Relaxed crystal structures

YRhB4 (Pbam), relaxed in r2SCAN:
{"group": "Pbam", "cell": {"a": 5.954, "b": 11.547, "c": 3.557}, "sites": [["Y", "4g", 0.131, 0.1489, 0], ["Rh", "4g", 0.1419, 0.4056, 0], ["B", "4h", 0.0224, 0.6922, 0.5], ["B", "4h", 0.1121, 0.5466, 0.5], ["B", "4h", 0.1368, 0.9693, 0.5], ["B", "4h", 0.211, 0.8132, 0.5]]}

ZrTiB4 (P6/mmm), relaxed in r2SCAN:
{"group": "P6/mmm", "cell": {"a": 3.095, "c": 6.792}, "sites": [["Ti", "1a", 0, 0, 0], ["Zr", "1b", 0, 0, 0.5], ["B", "4h", "1/3", "2/3", 0.2335]]}

ZrTiB4 (Pmmm), relaxed in r2SCAN:
{"group": "Pmmm", "cell": {"a": 3.102, "b": 5.37, "c": 3.406}, "sites": [["Ti", "1a", 0, 0, 0], ["Zr", "1f", 0.5, 0.5, 0], ["B", "2n", 0, 0.3258, 0.5], ["B", "2p", 0.5, 0.1612, 0.5]]}

ZrTiB4 (P6/mmm), relaxed in r2SCAN:
{"group": "P6/mmm", "cell": {"a": 3.096, "c": 13.579}, "sites": [["Ti", "2e", 0, 0, 0.1175], ["Zr", "2e", 0, 0, 0.3675], ["B", "2c", "1/3", "2/3", 0], ["B", "4h", "1/3", "2/3", 0.2342], ["B", "2d", "1/3", "2/3", 0.5]]}

ZrTiB4 (Immm), relaxed in r2SCAN:
{"group": "Immm", "cell": {"a": 3.101, "b": 5.365, "c": 6.831}, "sites": [["Ti", "2a", 0, 0, 0], ["Zr", "2c", 0.5, 0.5, 0], ["B", "8l", 0, 0.3336, 0.2524]]}

ZrTiB4 (Pbam), relaxed in r2SCAN:
{"group": "Pbam", "cell": {"a": 5.945, "b": 11.473, "c": 3.43}, "sites": [["Zr", "4g", 0.1225, 0.1508, 0], ["Ti", "4g", 0.1339, 0.4132, 0], ["B", "4h", 0.0195, 0.6958, 0.5], ["B", "4h", 0.1172, 0.5493, 0.5], ["B", "4h", 0.1303, 0.9683, 0.5], ["B", "4h", 0.2036, 0.8121, 0.5]]}
